Relaxed structures from a DFT study of Zr on Ga's site at the coherent twin boundary on (111) in GaP (F-43m); a rotation twin

They can include metastable forms, forms that only their symmetry keeps from distorting, and reference structures, such as a clean host or a free molecule. Many lattices were held, and may come from another functional. Learned potentials proposed many of the starting structures, and made any amorphous part.

A periodic cell with the fault and a point defect at one site (143 Ga, 144 P and 1 Zr atoms, charge +1), relaxed in r2SCAN:
288
Lattice="11.5961 -6.695 0 0 13.3901 0 0 0 37.8991" pbc="T T T"
P 5.8 -3.349 2.347
P 9.667 -3.349 2.346
P 0.003 -0.002 2.348
P 3.868 -0.002 2.348
P 7.733 -0.002 2.347
P 1.936 3.346 2.348
P 5.801 3.345 2.348
P 9.666 3.346 2.346
P 0.003 6.693 2.347
P 3.868 6.693 2.347
P 7.733 6.693 2.346
P 1.936 10.041 2.346
Ga 7.734 -4.465 3.127
Ga 1.936 -1.118 3.13
Ga 5.801 -1.117 3.13
Ga 9.666 -1.118 3.129
Ga 0.003 2.23 3.13
Ga 3.868 2.23 3.131
Ga 7.734 2.23 3.13
Ga 1.936 5.577 3.13
Ga 5.801 5.578 3.13
Ga 9.666 5.577 3.129
Ga 0.003 8.925 3.127
Ga 3.868 8.925 3.13
P 7.734 -4.465 5.496
P 1.937 -1.118 5.501
P 5.802 -1.118 5.501
P 9.667 -1.118 5.5
P 0.004 2.23 5.501
P 3.869 2.23 5.502
P 7.735 2.23 5.501
P 1.936 5.577 5.501
P 5.802 5.577 5.501
P 9.667 5.577 5.5
P 0.004 8.925 5.496
P 3.869 8.924 5.5
Ga 9.666 -5.58 6.279
Ga 3.869 -2.234 6.282
Ga 7.735 -2.235 6.28
Ga 1.936 1.114 6.282
Ga 5.802 1.114 6.282
Ga 9.669 1.115 6.28
Ga 0.003 4.462 6.282
Ga 3.869 4.462 6.282
Ga 7.735 4.462 6.282
Ga 1.936 7.81 6.28
Ga 5.803 7.81 6.28
Ga 0.004 11.155 6.28
P 9.664 -5.579 8.65
P 7.736 -2.237 8.65
P 1.935 1.113 8.654
P 5.804 1.113 8.654
P 9.672 1.116 8.65
P 0.002 4.463 8.653
P 3.869 4.464 8.654
P 7.737 4.463 8.653
P 1.934 7.812 8.65
P 5.805 7.812 8.65
P 0.003 11.153 8.65
P 3.869 11.154 8.653
Ga 5.803 -3.348 9.442
Ga 9.668 -3.35 9.442
Ga 3.87 -0.005 9.435
Ga 7.742 -0.005 9.427
Ga 1.934 3.348 9.435
Ga 5.805 3.347 9.435
Ga 9.667 3.345 9.442
Ga 0.005 6.693 9.442
Ga 3.87 6.701 9.428
Ga 7.734 6.693 9.442
Ga 11.594 6.69 9.427
Ga 1.936 10.042 9.442
P 5.802 -3.349 11.828
P 9.665 -3.348 11.828
P 3.868 -0.009 11.824
P 7.751 -0.011 11.811
P 9.667 3.346 11.828
P 1.929 3.35 11.824
P 5.808 3.351 11.824
P 0.003 6.695 11.829
P 3.868 6.715 11.811
P 7.734 6.695 11.828
P 11.581 6.684 11.811
P 1.935 10.041 11.828
Ga 9.663 -5.577 12.617
Ga 7.733 -2.236 12.617
Ga 11.592 -2.229 12.617
Ga 1.917 1.105 12.559
Ga 5.818 1.105 12.559
Ga 9.669 1.118 12.617
Ga 3.868 4.483 12.558
Ga 7.741 4.467 12.617
Ga 1.931 7.811 12.617
Ga 5.805 7.811 12.617
Ga 3.868 11.149 12.617
Ga 0.004 11.153 12.617
P 1.817 1.049 14.945
P 5.915 1.049 14.945
P 3.865 4.599 14.945
P 7.746 -2.246 14.988
P 11.588 -2.227 14.989
P 9.683 1.111 14.988
P 11.582 4.45 14.988
P 7.739 4.469 14.989
P 1.928 7.831 14.988
P 5.803 7.831 14.988
P 9.645 7.806 14.988
P 3.866 11.149 14.989
Ga 7.732 -4.463 15.794
Ga 11.537 -4.445 15.801
Ga 5.813 -1.176 15.801
Ga 9.659 -1.113 15.793
Zr 3.866 2.232 15.782
Ga 7.79 2.25 15.8
Ga 1.887 5.623 15.801
Ga 5.844 5.622 15.801
Ga 9.668 5.582 15.793
Ga 0 8.928 15.795
Ga 3.865 8.922 15.794
Ga 1.919 12.214 15.801
P 7.729 -4.462 18.157
P 11.584 -4.463 18.162
P 5.801 -1.122 18.162
P 9.661 -1.115 18.156
P 7.737 2.232 18.161
P 11.594 2.234 18.158
P 1.926 5.59 18.162
P 5.799 5.589 18.162
P 9.66 5.58 18.156
P 3.863 8.929 18.157
P 1.925 12.269 18.162
P 3.863 2.233 18.292
Ga 9.653 -3.342 18.959
Ga 3.863 -0.051 18.99
Ga 7.733 -0.001 18.956
Ga 11.586 0.007 18.959
Ga 1.884 3.376 18.99
Ga 5.841 3.375 18.99
Ga 9.669 3.353 18.959
Ga 3.863 6.703 18.957
Ga 7.735 6.702 18.959
Ga 11.588 6.693 18.957
Ga 1.929 10.035 18.959
Ga 5.797 10.035 18.959
P 9.657 -3.344 21.318
P 3.861 -0.01 21.339
P 7.728 0.002 21.315
P 11.59 0.004 21.318
P 1.918 3.356 21.339
P 5.804 3.356 21.339
P 9.661 3.351 21.318
P 3.861 6.699 21.316
P 7.728 6.699 21.318
P 11.59 6.697 21.316
P 1.928 10.043 21.318
P 5.794 10.043 21.318
Ga 9.659 -5.575 22.112
Ga 7.725 -2.23 22.112
Ga 11.58 -2.223 22.123
Ga 1.924 1.115 22.113
Ga 5.799 1.115 22.113
Ga 9.658 1.12 22.112
Ga 3.861 4.471 22.113
Ga 7.738 4.473 22.122
Ga 11.593 4.465 22.112
Ga 1.927 7.812 22.112
Ga 5.795 7.812 22.111
Ga 3.861 11.147 22.123
P 9.66 -5.577 24.471
P 7.726 -2.23 24.471
P 11.589 -2.228 24.479
P 1.928 1.117 24.472
P 5.795 1.117 24.471
P 9.659 1.118 24.471
P 3.861 4.466 24.472
P 7.73 4.467 24.478
P 11.592 4.465 24.471
P 1.928 7.812 24.471
P 5.794 7.812 24.471
P 3.861 11.156 24.479
Ga 7.727 -4.462 25.261
Ga 11.591 -4.462 25.263
Ga 5.794 -1.114 25.263
Ga 9.655 -1.112 25.266
Ga 3.861 2.233 25.261
Ga 7.727 2.233 25.263
Ga 11.592 2.234 25.261
Ga 1.928 5.581 25.263
Ga 5.794 5.582 25.263
Ga 9.662 5.583 25.265
Ga 3.861 8.924 25.265
Ga 1.928 12.275 25.263
P 7.728 -4.463 27.621
P 11.594 -4.463 27.622
P 5.796 -1.115 27.622
P 9.66 -1.115 27.624
P 3.863 2.232 27.62
P 7.729 2.232 27.622
P 11.594 2.232 27.62
P 1.93 5.579 27.622
P 5.796 5.58 27.622
P 9.662 5.58 27.624
P 3.863 8.925 27.624
P 1.93 12.274 27.622
Ga 11.594 -6.694 28.418
Ga 5.796 -3.347 28.416
Ga 9.661 -3.348 28.416
Ga 3.863 0 28.416
Ga 7.727 0.001 28.418
Ga 11.593 0 28.416
Ga 1.931 3.347 28.416
Ga 5.795 3.348 28.416
Ga 9.662 3.348 28.416
Ga 3.863 6.694 28.418
Ga 7.729 6.695 28.416
Ga 1.93 10.042 28.416
P 11.595 -6.695 30.791
P 5.797 -3.348 30.79
P 9.662 -3.348 30.79
P 3.864 0 30.79
P 7.729 0 30.791
P 11.595 0 30.79
P 1.931 3.347 30.79
P 5.797 3.347 30.789
P 9.662 3.347 30.79
P 3.864 6.695 30.791
P 7.729 6.695 30.79
P 1.931 10.042 30.79
Ga 7.73 -4.464 31.579
Ga 1.932 -1.116 31.579
Ga 5.797 -1.116 31.579
Ga 9.662 -1.116 31.579
Ga -0.001 2.232 31.579
Ga 3.864 2.231 31.579
Ga 7.729 2.232 31.579
Ga 11.595 2.231 31.579
Ga 1.931 5.579 31.579
Ga 5.797 5.579 31.579
Ga 9.662 5.579 31.579
Ga 3.864 8.927 31.579
P 7.73 -4.464 33.942
P 1.932 -1.117 33.942
P 5.798 -1.117 33.942
P 9.663 -1.117 33.942
P 0 2.231 33.942
P 3.865 2.231 33.942
P 7.73 2.231 33.942
P 1.932 5.578 33.942
P 5.798 5.578 33.942
P 9.663 5.578 33.942
P 0 8.926 33.942
P 3.865 8.926 33.942
Ga 9.663 -5.58 34.727
Ga 3.865 -2.232 34.727
Ga 7.731 -2.232 34.727
Ga 1.933 1.115 34.727
Ga 5.798 1.115 34.727
Ga 9.663 1.115 34.727
Ga 0 4.462 34.727
Ga 3.865 4.463 34.727
Ga 7.731 4.463 34.727
Ga 1.933 7.81 34.727
Ga 5.798 7.81 34.727
Ga 0 11.157 34.727
P 9.665 -5.581 37.093
P 3.866 -2.233 37.093
P 7.732 -2.233 37.093
P 1.934 1.114 37.094
P 5.799 1.114 37.094
P 9.665 1.114 37.093
P 0.001 4.462 37.093
P 3.866 4.462 37.094
P 7.732 4.462 37.093
P 1.934 7.809 37.093
P 5.799 7.81 37.093
P 0.001 11.157 37.093
Ga 5.799 -3.349 37.878
Ga 9.665 -3.349 37.877
Ga 0.001 -0.001 37.878
Ga 3.867 -0.001 37.878
Ga 7.732 -0.001 37.878
Ga 1.934 3.346 37.878
Ga 5.799 3.346 37.879
Ga 9.664 3.346 37.877
Ga 0.002 6.693 37.878
Ga 3.867 6.694 37.878
Ga 7.732 6.693 37.877
Ga 1.934 10.041 37.877

A periodic cell with the fault and a point defect at one site (143 Ga, 144 P and 1 Zr atoms, charge +1), relaxed in r2SCAN:
288
Lattice="11.5961 -6.695 0 0 13.3901 0 0 0 37.8991" pbc="T T T"
P 9.644 -3.341 2.347
P 3.865 -0.131 2.304
P 7.737 -0.004 2.348
P 11.581 0.014 2.347
P 1.818 3.413 2.304
P 5.912 3.414 2.303
P 9.682 3.354 2.347
P 3.865 6.703 2.349
P 7.745 6.709 2.347
P 11.588 6.691 2.348
P 1.928 10.023 2.347
P 5.802 10.023 2.347
Zr 3.865 2.232 3.149
Ga 7.731 -4.463 3.156
Ga 11.537 -4.481 3.161
Ga 5.842 -1.159 3.162
Ga 9.667 -1.118 3.155
Ga 7.789 2.214 3.161
Ga 1.917 5.639 3.161
Ga 5.812 5.639 3.161
Ga 9.659 5.577 3.155
Ga 0 8.927 3.156
Ga 3.865 8.931 3.155
Ga 1.888 12.232 3.162
P 7.731 -4.463 5.519
P 11.587 -4.462 5.522
P 5.801 -1.124 5.523
P 9.664 -1.116 5.518
P 7.74 2.233 5.522
P 1.927 5.587 5.522
P 5.804 5.586 5.523
P 9.663 5.579 5.518
P 0 8.927 5.519
P 3.865 8.928 5.518
P 1.929 12.265 5.522
P 3.864 2.232 5.658
Ga 7.738 -2.236 6.32
Ga 11.591 -2.229 6.319
Ga 9.671 1.112 6.32
Ga 7.736 4.466 6.319
Ga 11.589 4.458 6.32
Ga 1.933 7.82 6.32
Ga 5.799 7.82 6.32
Ga 9.655 7.807 6.32
Ga 3.865 11.153 6.319
Ga 1.885 1.089 6.353
Ga 5.844 1.089 6.352
Ga 3.865 4.517 6.352
P 7.733 -2.233 8.679
P 11.595 -2.231 8.677
P 1.922 1.11 8.7
P 5.808 1.11 8.7
P 9.666 1.115 8.678
P 3.865 4.475 8.7
P 7.732 4.464 8.677
P 11.594 4.461 8.678
P 1.933 7.814 8.679
P 5.798 7.814 8.678
P 9.66 7.81 8.678
P 3.865 11.157 8.677
Ga 5.8 -3.346 9.478
Ga 9.664 -3.35 9.478
Ga 3.865 -0.006 9.479
Ga 7.743 -0.007 9.488
Ga 9.663 3.345 9.478
Ga 1.927 3.351 9.48
Ga 5.804 3.351 9.48
Ga 0.003 6.696 9.478
Ga 3.866 6.71 9.488
Ga 7.729 6.696 9.478
Ga 11.583 6.688 9.488
Ga 1.931 10.044 9.478
P 5.799 -3.346 11.849
P 9.664 -3.349 11.849
P 3.865 0 11.85
P 1.932 3.347 11.85
P 5.798 3.347 11.85
P 9.662 3.346 11.849
P 0.001 6.695 11.849
P 7.729 6.695 11.849
P 1.932 10.044 11.849
P 7.734 -0.002 11.856
P 3.865 6.699 11.856
P 11.593 6.693 11.855
Ga 3.865 -2.232 12.643
Ga 7.732 -2.234 12.645
Ga 1.932 1.115 12.642
Ga 5.799 1.115 12.642
Ga 9.666 1.116 12.644
Ga -0.001 4.463 12.643
Ga 3.865 4.464 12.642
Ga 7.731 4.463 12.643
Ga 11.595 4.461 12.644
Ga 1.931 7.813 12.645
Ga 5.799 7.813 12.644
Ga 9.66 7.811 12.645
P 9.663 -5.579 15.003
P 3.865 -2.232 15.002
P 7.731 -2.233 15.003
P 1.933 1.115 15.001
P 5.798 1.116 15.002
P 9.664 1.116 15.003
P 0 4.463 15.002
P 3.865 4.463 15.001
P 7.731 4.463 15.002
P 1.932 7.811 15.003
P 5.799 7.811 15.003
P 0 11.157 15.003
Ga 7.731 -4.464 15.793
Ga 1.933 -1.116 15.79
Ga 5.798 -1.116 15.79
Ga 9.663 -1.116 15.791
Ga 0 2.232 15.79
Ga 3.865 2.231 15.79
Ga 7.731 2.231 15.79
Ga 1.933 5.579 15.79
Ga 5.798 5.579 15.79
Ga 9.663 5.579 15.791
Ga 0 8.927 15.793
Ga 3.865 8.927 15.791
P 7.731 -4.464 18.155
P 1.933 -1.116 18.153
P 5.798 -1.116 18.153
P 9.663 -1.116 18.153
P 0 2.231 18.153
P 3.865 2.231 18.153
P 7.731 2.231 18.153
P 1.933 5.579 18.153
P 5.798 5.578 18.153
P 9.663 5.579 18.153
P 0 8.926 18.154
P 3.865 8.926 18.153
Ga 5.798 -3.348 18.941
Ga 9.663 -3.348 18.941
Ga 0 0 18.941
Ga 3.865 -0.001 18.94
Ga 7.73 -0.001 18.94
Ga 1.932 3.347 18.94
Ga 5.798 3.347 18.94
Ga 9.663 3.347 18.941
Ga 0 6.694 18.941
Ga 3.865 6.694 18.94
Ga 7.73 6.694 18.941
Ga 1.933 10.042 18.941
P 5.798 -3.348 21.305
P 9.664 -3.348 21.305
P 0.001 0 21.305
P 3.866 0 21.304
P 7.731 0 21.304
P 1.933 3.347 21.304
P 5.799 3.347 21.305
P 9.664 3.347 21.305
P 0 6.695 21.305
P 3.866 6.695 21.304
P 7.731 6.695 21.305
P 1.933 10.042 21.305
Ga 9.664 -5.579 22.09
Ga 3.866 -2.232 22.09
Ga 7.731 -2.232 22.09
Ga 1.933 1.116 22.09
Ga 5.798 1.115 22.09
Ga 9.663 1.116 22.09
Ga 0 4.463 22.09
Ga 3.866 4.463 22.09
Ga 7.731 4.463 22.09
Ga 1.933 7.81 22.09
Ga 5.798 7.81 22.09
Ga 0.001 11.158 22.09
P 9.664 -5.579 24.456
P 3.866 -2.232 24.456
P 7.731 -2.232 24.456
P 1.933 1.116 24.456
P 5.799 1.116 24.456
P 9.664 1.116 24.456
P 0 4.463 24.456
P 3.866 4.463 24.456
P 7.732 4.463 24.456
P 1.933 7.811 24.456
P 5.799 7.811 24.456
P 0.001 11.158 24.456
Ga 7.731 -4.464 25.24
Ga 1.934 -1.116 25.24
Ga 5.798 -1.116 25.24
Ga 9.663 -1.116 25.24
Ga 0.001 2.232 25.24
Ga 3.866 2.231 25.24
Ga 7.731 2.232 25.24
Ga 1.933 5.579 25.24
Ga 5.799 5.579 25.24
Ga 9.664 5.579 25.24
Ga 0 8.927 25.24
Ga 3.865 8.926 25.24
P 7.731 -4.464 27.607
P 1.933 -1.117 27.607
P 5.798 -1.116 27.606
P 9.663 -1.116 27.607
P 0 2.232 27.607
P 3.865 2.231 27.607
P 7.731 2.232 27.606
P 1.933 5.579 27.607
P 5.799 5.579 27.607
P 9.664 5.579 27.607
P 0 8.927 27.607
P 3.865 8.926 27.607
Ga 5.798 -3.348 28.394
Ga 9.663 -3.348 28.395
Ga 0.001 0 28.393
Ga 3.866 0 28.395
Ga 7.73 0 28.393
Ga 1.933 3.347 28.395
Ga 5.798 3.347 28.394
Ga 9.664 3.347 28.395
Ga 0 6.695 28.394
Ga 3.865 6.694 28.393
Ga 7.731 6.695 28.395
Ga 1.933 10.042 28.395
P 5.798 -3.349 30.777
P 9.662 -3.347 30.777
P 0.001 0.001 30.774
P 3.865 0 30.777
P 7.73 0 30.774
P 1.932 3.348 30.777
P 5.798 3.347 30.776
P 9.664 3.348 30.777
P -0.001 6.695 30.777
P 3.865 6.694 30.775
P 7.731 6.695 30.777
P 1.932 10.042 30.777
Ga 7.731 -4.463 31.561
Ga 1.933 -1.116 31.558
Ga 5.798 -1.116 31.558
Ga 9.661 -1.115 31.557
Ga -0.001 2.232 31.558
Ga 3.865 2.232 31.559
Ga 7.731 2.232 31.558
Ga 1.933 5.58 31.558
Ga 5.798 5.58 31.558
Ga 9.665 5.58 31.557
Ga 0 8.927 31.561
Ga 3.865 8.924 31.557
P 7.73 -4.464 33.932
P 11.594 -4.463 33.929
P 5.798 -1.118 33.928
P 9.658 -1.113 33.927
P 3.865 2.231 33.93
P 7.732 2.232 33.928
P 1.931 5.58 33.928
P 5.799 5.58 33.928
P 9.668 5.582 33.926
P -0.001 8.926 33.933
P 3.865 8.921 33.927
P 1.932 12.272 33.928
Ga 9.663 -5.579 34.713
Ga 7.73 -2.232 34.713
Ga 11.59 -2.229 34.699
Ga 1.93 1.115 34.705
Ga 5.799 1.114 34.704
Ga 9.663 1.117 34.713
Ga 3.865 4.466 34.704
Ga 7.736 4.467 34.698
Ga 1.932 7.811 34.713
Ga 5.798 7.81 34.713
Ga 0 11.157 34.713
Ga 3.865 11.152 34.698
P 9.662 -5.579 37.087
P 7.731 -2.232 37.087
P 11.579 -2.222 37.07
P 1.925 1.112 37.081
P 5.804 1.112 37.08
P 9.663 1.116 37.087
P 3.864 4.471 37.081
P 7.747 4.473 37.069
P 1.932 7.811 37.087
P 5.798 7.811 37.087
P 3.865 11.139 37.07
P 0 11.157 37.087
Ga 3.865 -0.019 37.814
Ga 1.916 3.357 37.815
Ga 5.814 3.357 37.813
Ga 9.66 -3.351 37.874
Ga 5.802 -3.349 37.874
Ga 7.737 -0.004 37.874
Ga 9.666 3.344 37.874
Ga 0.001 6.7 37.874
Ga 3.865 6.703 37.874
Ga 7.729 6.699 37.874
Ga 11.589 6.691 37.874
Ga 1.928 10.041 37.874

A periodic cell with the fault and a point defect at one site (143 Ga, 144 P and 1 Zr atoms, charge +1), relaxed in r2SCAN:
288
Lattice="11.5961 -6.695 0 0 13.3901 0 0 0 37.8991" pbc="T T T"
Ga 5.803 -3.35 -0.001
Ga 9.65 -3.287 0.006
Ga 3.925 -0.017 0.005
Ga 7.732 0.001 0
Ga 5.794 3.345 -0.001
Ga 9.619 3.305 0.006
Ga 1.948 3.408 0.006
Ga 0.001 6.7 -0.001
Ga 3.866 6.695 0
Ga 7.673 6.677 0.005
Ga 1.979 10 0.005
P 5.799 -3.348 2.362
P 9.658 -3.341 2.367
P 3.875 0.001 2.366
P 7.732 0 2.364
P 5.799 3.347 2.362
P 9.661 3.339 2.367
P 1.94 3.354 2.367
P 0.001 6.695 2.362
P 3.866 6.695 2.364
P 7.723 6.696 2.366
P 1.936 10.034 2.366
P 0.001 0 2.502
Ga 7.727 -4.461 3.164
Ga 1.98 -1.143 3.197
Ga 5.807 -1.119 3.165
Ga 9.664 -1.108 3.165
Ga 3.871 2.234 3.164
Ga 7.725 2.226 3.165
Ga 0.001 2.286 3.197
Ga 1.935 5.587 3.165
Ga 5.792 5.576 3.165
Ga 9.618 5.552 3.197
Ga 0.001 8.921 3.164
Ga 3.873 8.922 3.165
P 7.73 -4.463 5.523
P 1.943 -1.122 5.546
P 5.801 -1.118 5.524
P 9.664 -1.113 5.524
P 0.001 2.242 5.546
P 3.868 2.232 5.523
P 7.729 2.23 5.524
P 1.934 5.582 5.524
P 5.796 5.577 5.524
P 9.655 5.573 5.546
P 0.001 8.925 5.523
P 3.868 8.925 5.524
Ga 9.658 -5.576 6.32
Ga 3.878 -2.239 6.328
Ga 7.734 -2.231 6.318
Ga 1.939 1.119 6.32
Ga 5.798 1.113 6.318
Ga 9.662 1.117 6.319
Ga 0.001 4.477 6.328
Ga 3.864 4.464 6.318
Ga 7.72 4.456 6.328
Ga 1.935 7.812 6.318
Ga 5.799 7.808 6.318
Ga 0.001 11.151 6.32
P 9.663 -5.579 8.678
P 3.869 -2.234 8.683
P 7.732 -2.232 8.677
P 1.934 1.116 8.678
P 5.798 1.115 8.676
P 9.663 1.117 8.677
P 0.001 4.468 8.683
P 3.865 4.463 8.677
P 7.728 4.461 8.683
P 1.934 7.812 8.677
P 5.799 7.81 8.677
P 0 11.157 8.678
Ga 5.802 -3.35 9.476
Ga 9.664 -3.346 9.475
Ga 0.001 0 9.472
Ga 3.867 0 9.475
Ga 7.731 0 9.474
Ga 1.934 3.349 9.475
Ga 5.795 3.345 9.476
Ga 9.663 3.347 9.475
Ga 0.001 6.7 9.476
Ga 3.866 6.695 9.474
Ga 7.73 6.695 9.475
Ga 1.934 10.042 9.475
P 5.799 -3.349 11.848
P 9.664 -3.348 11.846
P 0 0 11.845
P 3.865 -0.001 11.846
P 7.73 0 11.846
P 1.932 3.347 11.846
P 5.797 3.346 11.848
P 9.663 3.347 11.846
P 0 6.697 11.848
P 3.865 6.695 11.846
P 7.731 6.694 11.846
P 1.933 10.042 11.846
Ga 9.663 -5.58 12.637
Ga 3.866 -2.232 12.637
Ga 7.731 -2.232 12.638
Ga 1.932 1.115 12.637
Ga 5.798 1.115 12.638
Ga 9.662 1.116 12.638
Ga 0 4.464 12.637
Ga 3.864 4.463 12.638
Ga 7.73 4.463 12.637
Ga 1.933 7.811 12.638
Ga 5.798 7.81 12.638
Ga 0 11.158 12.637
P 9.663 -5.579 14.997
P 3.865 -2.232 14.998
P 7.731 -2.232 14.998
P 1.932 1.116 14.997
P 5.798 1.116 14.998
P 9.663 1.116 14.998
P 0 4.464 14.998
P 3.865 4.463 14.998
P 7.73 4.463 14.998
P 1.932 7.811 14.998
P 5.798 7.811 14.999
P 0 11.159 14.997
Ga 7.731 -4.464 15.785
Ga 1.933 -1.116 15.784
Ga 5.798 -1.116 15.785
Ga 9.663 -1.116 15.785
Ga 0 2.232 15.784
Ga 3.864 2.231 15.785
Ga 7.73 2.232 15.785
Ga 1.932 5.579 15.785
Ga 5.798 5.579 15.785
Ga 9.663 5.579 15.784
Ga 0 8.927 15.785
Ga 3.865 8.927 15.785
P 7.73 -4.463 18.149
P 1.932 -1.116 18.148
P 5.798 -1.116 18.149
P 9.663 -1.116 18.149
P 0 2.232 18.148
P 3.865 2.232 18.149
P 7.73 2.232 18.149
P 1.932 5.579 18.149
P 5.798 5.579 18.149
P 9.663 5.579 18.148
P 0 8.927 18.149
P 3.865 8.927 18.149
Ga 5.798 -3.347 18.935
Ga 9.663 -3.347 18.934
Ga 0 0 18.934
Ga 3.865 0 18.934
Ga 7.73 0 18.934
Ga 1.932 3.348 18.934
Ga 5.798 3.348 18.935
Ga 9.663 3.348 18.934
Ga 0 6.695 18.935
Ga 3.865 6.695 18.934
Ga 7.73 6.695 18.934
Ga 1.932 10.043 18.934
P 5.798 -3.347 21.301
P 9.663 -3.347 21.3
P 0 0 21.3
P 3.865 0 21.3
P 7.73 0 21.3
P 1.932 3.348 21.3
P 5.798 3.348 21.301
P 9.663 3.348 21.3
P 0 6.695 21.301
P 3.865 6.695 21.3
P 7.73 6.695 21.3
P 1.932 10.043 21.3
Ga 9.663 -5.579 22.084
Ga 3.865 -2.231 22.084
Ga 7.73 -2.231 22.084
Ga 1.932 1.116 22.084
Ga 5.798 1.116 22.084
Ga 9.663 1.116 22.084
Ga 0 4.463 22.084
Ga 3.865 4.464 22.084
Ga 7.731 4.464 22.085
Ga 1.932 7.811 22.084
Ga 5.798 7.811 22.084
Ga 0 11.159 22.084
P 9.663 -5.579 24.452
P 3.865 -2.231 24.453
P 7.73 -2.231 24.452
P 1.933 1.117 24.452
P 5.798 1.117 24.452
P 9.663 1.116 24.452
P 0 4.464 24.452
P 3.865 4.464 24.452
P 7.731 4.464 24.453
P 1.932 7.811 24.452
P 5.798 7.812 24.452
P 0 11.159 24.452
Ga 7.731 -4.463 25.234
Ga 1.933 -1.115 25.234
Ga 5.798 -1.115 25.234
Ga 9.663 -1.116 25.234
Ga 0 2.232 25.234
Ga 3.865 2.232 25.234
Ga 7.731 2.232 25.234
Ga 1.933 5.58 25.234
Ga 5.798 5.58 25.234
Ga 9.663 5.58 25.234
Ga 0 8.927 25.234
Ga 3.865 8.927 25.234
P 7.73 -4.462 27.603
P 1.933 -1.115 27.603
P 5.799 -1.114 27.603
P 9.663 -1.115 27.603
P 0 2.232 27.603
P 3.867 2.233 27.603
P 7.732 2.232 27.603
P 1.934 5.58 27.603
P 5.798 5.581 27.603
P 9.664 5.58 27.603
P 0 8.927 27.603
P 3.865 8.927 27.603
Ga 5.796 -3.346 28.387
Ga 9.663 -3.347 28.388
Ga 0 0.001 28.389
Ga 3.866 0.001 28.388
Ga 7.731 0.001 28.392
Ga 1.933 3.349 28.388
Ga 5.8 3.349 28.387
Ga 9.663 3.348 28.388
Ga 0 6.694 28.387
Ga 3.865 6.696 28.392
Ga 7.73 6.696 28.388
Ga 1.933 10.043 28.388
P 5.794 -3.344 30.771
P 9.663 -3.345 30.772
P 0 0.001 30.775
P 3.868 0.001 30.773
P 7.731 0.001 30.776
P 1.935 3.35 30.772
P 9.663 3.347 30.773
P 5.804 3.351 30.771
P 0.001 6.69 30.771
P 3.866 6.696 30.777
P 7.729 6.696 30.773
P 1.934 10.042 30.772
Ga 7.726 -4.459 31.545
Ga 3.872 2.236 31.545
Ga 0.001 8.921 31.545
Ga 1.936 -1.116 31.55
Ga 5.799 -1.114 31.559
Ga 9.663 -1.115 31.559
Ga 0.001 2.235 31.55
Ga 7.732 2.232 31.559
Ga 1.934 5.58 31.56
Ga 5.798 5.581 31.56
Ga 9.662 5.579 31.55
Ga 3.866 8.927 31.559
P 7.714 -4.453 33.915
P 1.94 -1.119 33.925
P 5.799 -1.115 33.932
P 9.664 -1.115 33.932
P 0.001 2.24 33.925
P 3.883 2.242 33.915
P 7.731 2.232 33.932
P 1.934 5.58 33.932
P 5.798 5.58 33.932
P 9.657 5.576 33.925
P 0.001 8.908 33.915
P 3.866 8.927 33.932
Ga 9.648 -5.569 34.659
Ga 3.872 -2.235 34.719
Ga 7.733 -2.226 34.718
Ga 1.95 1.126 34.659
Ga 5.802 1.113 34.718
Ga 9.66 1.115 34.718
Ga 0.001 4.471 34.719
Ga 3.865 4.468 34.718
Ga 7.725 4.46 34.719
Ga 1.938 7.81 34.718
Ga 5.795 7.808 34.718
Ga 0.001 11.14 34.658
P 9.55 -5.513 37.048
P 2.048 1.182 37.047
P 0.001 11.027 37.047
P 3.874 -2.236 37.092
P 7.717 -2.218 37.09
P 5.818 1.122 37.091
P 9.66 1.097 37.091
P 0.001 4.472 37.092
P 3.881 4.477 37.091
P 7.724 4.459 37.092
P 1.938 7.791 37.091
P 5.78 7.817 37.091
Zr 0.001 0 37.892
